Relaxed structures: Cmc21 K2S3(110) on Fm-3m GeTe(111)

2 cells of K2S3(110) on 6 of GeTe(111), with [001] along [1-21]; the film is strained by +2.9% and −0.9% in the plane and −0.9% along its normal. The learned potential PET-MAD placed the film on the substrate, for up to three pairs of terminations. DFT then relaxed up to 6 Å on each side of the interface, with the rest of the substrate held and the rest of the film rigid, and the same atoms of each slab alone.

The interface (42 Ge, 32 K, 48 S and 42 Te atoms), relaxed in r2SCAN+rVV10:
164
Lattice="0 7.2808 0 -12.6107 0 0 0 0 60.48" pbc="T T F"
Ge -10.495 6.057 6.553
Ge -6.291 6.057 6.553
Ge -2.088 6.057 6.553
Te -10.505 1.146 7.943
Te -6.301 1.146 7.943
Te -2.098 1.146 7.943
Te -12.596 4.823 7.924
Te -8.393 4.823 7.924
Te -4.189 4.823 7.924
Ge -12.603 0.042 9.478
Ge -8.399 0.042 9.478
Ge -4.196 0.042 9.478
Ge -10.504 3.708 9.995
Ge -6.301 3.708 9.995
Ge -2.097 3.708 9.995
Te -12.607 2.41 11.46
Te -8.403 2.41 11.46
Te -4.2 2.41 11.46
Te -10.508 6.015 11.546
Te -6.304 6.015 11.546
Te -2.101 6.015 11.546
Ge -10.509 1.214 13.227
Ge -6.305 1.214 13.227
Ge -2.102 1.214 13.227
Ge -8.407 4.854 13.227
Ge -4.204 4.854 13.227
Ge 0 4.854 13.227
Te -8.407 0 14.943
Te -4.204 0 14.943
Te 0 0 14.943
Te -10.509 3.64 14.943
Te -6.305 3.64 14.943
Te -2.102 3.64 14.943
Ge -8.407 2.427 16.66
Ge -4.204 2.427 16.66
Ge 0 2.427 16.66
Ge -10.509 6.067 16.66
Ge -6.305 6.067 16.66
Ge -2.102 6.067 16.66
Te -10.509 1.214 18.376
Te -6.305 1.214 18.376
Te -2.102 1.214 18.376
Te -8.407 4.854 18.376
Te -4.204 4.854 18.376
Te 0 4.854 18.376
Ge -8.407 0 20.092
Ge -4.204 0 20.092
Ge 0 0 20.092
Ge -10.509 3.64 20.092
Ge -6.305 3.64 20.092
Ge -2.102 3.64 20.092
Te -8.407 2.427 21.808
Te -4.204 2.427 21.808
Te 0 2.427 21.808
Te -10.509 6.067 21.808
Te -6.305 6.067 21.808
Te -2.102 6.067 21.808
Ge -10.509 1.214 23.524
Ge -6.305 1.214 23.524
Ge -2.102 1.214 23.524
Ge -8.407 4.854 23.524
Ge -4.204 4.854 23.524
Ge 0 4.854 23.524
Te -10.52 3.645 25.182
Te -6.297 3.659 25.202
Te -2.108 3.669 25.221
Te -8.411 0.007 25.274
Te -0.017 0.013 25.293
Te -4.195 7.274 25.264
Ge -2.107 6.037 26.725
Ge -6.273 6.064 26.699
Ge -10.53 6.248 26.906
Ge -4.212 2.468 27.123
Ge -12.543 2.398 27.226
Ge -8.494 2.369 27.178
Te -6.317 1.246 28.637
Te -10.502 1.172 28.715
Te -2.123 1.31 28.733
Te -4.245 4.843 28.702
Te -12.606 4.889 28.806
Te -8.394 4.894 28.82
Ge -6.289 3.556 30.088
Ge -2.161 3.644 30.139
Ge -10.471 4.05 30.375
K -0.969 7.105 31.67
K -7.285 7.16 31.685
S -10.424 6.074 31.786
S -4.052 6.53 31.912
S -5.271 5.2 32.928
S -11.705 4.95 33.072
K -10.817 1.78 33.351
K -4.532 1.946 33.423
S -7.712 2.54 33.57
S -1.346 2.561 33.635
S -5.994 6.213 34.612
S -12.272 6.269 34.557
K -9.076 5.329 34.706
K -2.785 5.418 34.681
S -8.325 1.37 35.202
S -1.979 1.394 35.256
S -9.695 2.542 36.283
S -3.341 2.58 36.321
K -6.519 3.66 36.537
K -0.204 3.692 36.552
K -11.533 0.076 37.442
K -5.227 0.076 37.442
S -8.341 6.191 37.671
S -2.036 6.191 37.671
S -9.741 5.03 38.709
S -3.435 5.03 38.709
K -8.897 1.714 39.286
K -2.591 1.714 39.286
S -11.997 2.569 39.517
S -5.691 2.569 39.517
S -10.43 6.204 40.291
S -4.125 6.204 40.291
K -7.229 5.356 40.523
K -0.924 5.356 40.523
S -6.379 1.393 41.102
S -0.074 1.393 41.102
S -7.789 2.545 42.135
S -1.484 2.545 42.135
K -10.899 3.718 42.366
K -4.594 3.718 42.366
K -9.664 0.076 43.247
K -3.358 0.076 43.247
S -6.472 6.191 43.476
S -0.167 6.191 43.476
S -7.872 5.03 44.514
S -1.566 5.03 44.514
K -7.028 1.714 45.091
K -0.723 1.714 45.091
S -10.128 2.569 45.322
S -3.822 2.569 45.322
S -8.561 6.204 46.096
S -2.256 6.204 46.096
K -11.666 5.356 46.327
K -5.36 5.356 46.327
S -10.816 1.393 46.907
S -4.51 1.393 46.907
S -12.226 2.545 47.94
S -5.92 2.545 47.94
K -9.03 3.718 48.171
K -2.725 3.718 48.171
K -7.781 0.056 49.053
K -1.476 0.056 49.053
S -10.942 6.205 49.284
S -4.637 6.205 49.284
S -12.314 5.033 50.356
S -6.009 5.033 50.356
K -11.504 1.764 50.939
K -5.199 1.764 50.939
S -8.341 2.553 51.062
S -2.035 2.553 51.062
S -6.607 6.186 51.994
S -0.302 6.186 51.994
K -9.746 5.541 52.126
K -3.441 5.541 52.126
S -9.034 1.553 52.762
S -2.729 1.553 52.762
K -6.92 3.509 53.811
K -0.615 3.509 53.811
S -10.106 2.907 53.909
S -3.801 2.907 53.909

The strained slab of Cmc21 K2S3(110) alone (32 K and 48 S atoms), relaxed in r2SCAN+rVV10:
80
Lattice="0 7.2808 0 -12.6107 0 0 0 0 35.84" pbc="T T F"
S -10.496 6.53 6.838
S -4.191 6.53 6.839
K -7.375 7.163 6.932
K -1.07 7.164 6.933
S -11.59 5.174 7.966
S -5.285 5.174 7.966
K -10.864 1.884 8.6
K -4.559 1.885 8.6
S -7.694 2.565 8.748
S -1.388 2.566 8.748
S -12.262 6.194 9.666
S -5.957 6.194 9.666
K -9.112 5.397 9.787
K -2.807 5.397 9.787
S -8.31 1.388 10.368
S -2.005 1.388 10.368
S -9.678 2.569 11.439
S -3.373 2.569 11.439
K -6.538 3.689 11.671
K -0.232 3.689 11.671
K -11.578 0.072 12.557
K -5.273 0.072 12.557
S -8.387 6.187 12.786
S -2.082 6.187 12.786
S -9.786 5.025 13.824
S -3.481 5.025 13.824
K -8.943 1.709 14.401
K -2.637 1.709 14.401
S -12.043 2.565 14.632
S -5.737 2.565 14.632
S -10.476 6.199 15.407
S -4.171 6.199 15.407
K -7.275 5.351 15.638
K -0.97 5.351 15.638
S -6.425 1.389 16.217
S -0.12 1.389 16.217
S -7.835 2.541 17.25
S -1.53 2.541 17.25
K -10.945 3.714 17.482
K -4.64 3.714 17.482
K -9.709 0.072 18.362
K -3.404 0.072 18.362
S -6.518 6.187 18.591
S -0.212 6.187 18.591
S -7.917 5.025 19.629
S -1.612 5.025 19.629
K -7.074 1.709 20.206
K -0.768 1.709 20.206
S -10.174 2.565 20.437
S -3.868 2.565 20.437
S -8.607 6.199 21.211
S -2.302 6.199 21.211
K -11.712 5.351 21.443
K -5.406 5.351 21.443
S -10.861 1.389 22.022
S -4.556 1.389 22.022
S -12.271 2.541 23.055
S -5.966 2.541 23.055
K -9.076 3.714 23.286
K -2.771 3.714 23.286
K -7.827 0.051 24.168
K -1.522 0.051 24.168
S -10.988 6.201 24.399
S -4.683 6.201 24.399
S -12.36 5.029 25.471
S -6.054 5.029 25.471
K -11.55 1.759 26.054
K -5.245 1.759 26.054
S -8.387 2.549 26.177
S -2.081 2.549 26.177
S -6.653 6.182 27.109
S -0.348 6.182 27.109
K -9.792 5.537 27.242
K -3.487 5.537 27.242
S -9.08 1.549 27.877
S -2.775 1.549 27.877
K -6.966 3.505 28.926
K -0.661 3.505 28.926
S -10.152 2.903 29.024
S -3.847 2.903 29.024
